Relaxed crystal structures

ThRu2P2 (I4/mmm), relaxed in r2SCAN+rVV10:
{"group": "I4/mmm", "cell": {"a": 4.021, "c": 10.335}, "sites": [["Th", "2a", 0, 0, 0], ["Ru", "4d", 0, 0.5, 0.25], ["P", "4e", 0, 0, 0.3646]]}

CsRu4P3 (P4/mmm), relaxed in r2SCAN+rVV10:
{"group": "P4/mmm", "cell": {"a": 3.981, "c": 9.707}, "sites": [["Cs", "1a", 0, 0, 0], ["Ru", "4i", 0, 0.5, 0.3607], ["P", "1b", 0, 0, 0.5], ["P", "2h", 0.5, 0.5, 0.2471]]}

BaNiRuP2 (P4/nmm), relaxed in r2SCAN+rVV10:
{"group": "P4/nmm", "origin": 2, "cell": {"a": 3.974, "c": 12.027}, "sites": [["Ba", "2c", 0.25, 0.25, 0.2583], ["Ru", "2a", 0.75, 0.25, 0], ["Ni", "2b", 0.75, 0.25, 0.5], ["P", "2c", 0.25, 0.25, 0.9034], ["P", "2c", 0.25, 0.25, 0.5863]]}

Cs2Ru3Rh3P5 (Imm2), relaxed in r2SCAN+rVV10:
{"group": "Imm2", "cell": {"a": 3.964, "b": 3.947, "c": 33.593}, "sites": [["Cs", "2a", 0, 0, 0.6039], ["Cs", "2a", 0, 0, 0.896], ["Ru", "2b", 0, 0.5, -0.0003], ["Ru", "2b", 0, 0.5, 0.5001], ["Ru", "2b", 0, 0.5, 0.2093], ["Rh", "2b", 0, 0.5, 0.7083], ["Rh", "2b", 0, 0.5, 0.2921], ["Rh", "2b", 0, 0.5, 0.7913], ["P", "2a", 0, 0, 0.0341], ["P", "2a", 0, 0, 0.1746], ["P", "2a", 0, 0, 0.7483], ["P", "2a", 0, 0, 0.3265], ["P", "2a", 0, 0, 0.4656]]}

CsRuRhP2 (I-4m2), relaxed in r2SCAN+rVV10:
{"group": "I-4m2", "cell": {"a": 3.952, "c": 14.181}, "sites": [["Cs", "2a", 0, 0, 0], ["Ru", "2c", 0, 0.5, 0.25], ["Rh", "2d", 0, 0.5, 0.75], ["P", "4e", 0, 0, 0.3345]]}

Cs2Ru3Rh3P5 (I-4m2), relaxed in r2SCAN+rVV10:
{"group": "I-4m2", "cell": {"a": 3.949, "c": 33.673}, "sites": [["Cs", "4e", 0, 0, 0.1455], ["Ru", "2c", 0, 0.5, 0.25], ["Rh", "2d", 0, 0.5, 0.75], ["Ru", "4f", 0, 0.5, 0.0401], ["Rh", "4f", 0, 0.5, 0.9579], ["P", "2a", 0, 0, 0], ["P", "4e", 0, 0, 0.4254], ["P", "4e", 0, 0, 0.2857]]}

Cs2Ru3Ir3P5 (I-4m2), relaxed in r2SCAN+rVV10:
{"group": "I-4m2", "cell": {"a": 3.961, "c": 33.592}, "sites": [["Cs", "4e", 0, 0, 0.1455], ["Ru", "2c", 0, 0.5, 0.25], ["Ir", "2d", 0, 0.5, 0.75], ["Ru", "4f", 0, 0.5, 0.0413], ["Ir", "4f", 0, 0.5, 0.9584], ["P", "2a", 0, 0, 0], ["P", "4e", 0, 0, 0.4249], ["P", "4e", 0, 0, 0.286]]}

K2Ru3Rh3P5 (I-4m2), relaxed in r2SCAN+rVV10:
{"group": "I-4m2", "cell": {"a": 3.941, "c": 30.505}, "sites": [["K", "4e", 0, 0, 0.1475], ["Ru", "2c", 0, 0.5, 0.25], ["Rh", "2d", 0, 0.5, 0.75], ["Ru", "4f", 0, 0.5, 0.0444], ["Rh", "4f", 0, 0.5, 0.9535], ["P", "2a", 0, 0, 0], ["P", "4e", 0, 0, 0.4174], ["P", "4e", 0, 0, 0.2896]]}

Na2Ru3Rh3P5 (I-4m2), relaxed in r2SCAN+rVV10:
{"group": "I-4m2", "cell": {"a": 3.954, "c": 24.88}, "sites": [["Na", "4e", 0, 0, 0.1514], ["Ru", "2c", 0, 0.5, 0.25], ["Rh", "2d", 0, 0.5, 0.75], ["Ru", "4f", 0, 0.5, 0.0546], ["Rh", "4f", 0, 0.5, 0.9424], ["P", "2a", 0, 0, 0], ["P", "4e", 0, 0, 0.3977], ["P", "4e", 0, 0, 0.2988]]}

NaRuRhP2 (I-4m2), relaxed in r2SCAN+rVV10:
{"group": "I-4m2", "cell": {"a": 3.98, "c": 9.697}, "sites": [["Na", "2a", 0, 0, 0], ["Ru", "2c", 0, 0.5, 0.25], ["Rh", "2d", 0, 0.5, 0.75], ["P", "4e", 0, 0, 0.3734]]}

Ba2Ru3ZnP4 (P4/nmm), relaxed in r2SCAN+rVV10:
{"group": "P4/nmm", "origin": 2, "cell": {"a": 4.022, "c": 24.716}, "sites": [["Ba", "2c", 0.25, 0.25, 0.1309], ["Ba", "2c", 0.25, 0.25, 0.6231], ["Zn", "2a", 0.75, 0.25, 0], ["Ru", "4f", 0.75, 0.25, 0.2545], ["Ru", "2b", 0.75, 0.25, 0.5], ["P", "2c", 0.25, 0.25, 0.9424], ["P", "2c", 0.25, 0.25, 0.7912], ["P", "2c", 0.25, 0.25, 0.3006], ["P", "2c", 0.25, 0.25, 0.4543]]}

Ba2Ru3ZnP4 (P42/mcm), relaxed in r2SCAN+rVV10:
{"group": "P4_2/mcm", "cell": {"a": 5.624, "c": 12.58}, "sites": [["Ba", "4i", 0.247, 0.247, 0], ["Zn", "2b", 0, 0, 0.25], ["Ru", "2d", 0.5, 0.5, 0.25], ["Ru", "4e", 0, 0.5, 0.25], ["P", "8o", 0.2606, 0.2606, 0.3491]]}

Ba2Ru3ZnP4 (P4/nmm), relaxed in r2SCAN+rVV10:
{"group": "P4/nmm", "origin": 2, "cell": {"a": 4.108, "c": 22.987}, "sites": [["Ba", "2c", 0.25, 0.25, 0.1199], ["Ba", "2c", 0.25, 0.25, 0.629], ["P", "2a", 0.75, 0.25, 0], ["Ru", "4f", 0.75, 0.25, 0.2412], ["Ru", "2b", 0.75, 0.25, 0.5], ["Zn", "2c", 0.25, 0.25, 0.9431], ["P", "2c", 0.25, 0.25, 0.8065], ["P", "2c", 0.25, 0.25, 0.2887], ["P", "2c", 0.25, 0.25, 0.4522]]}
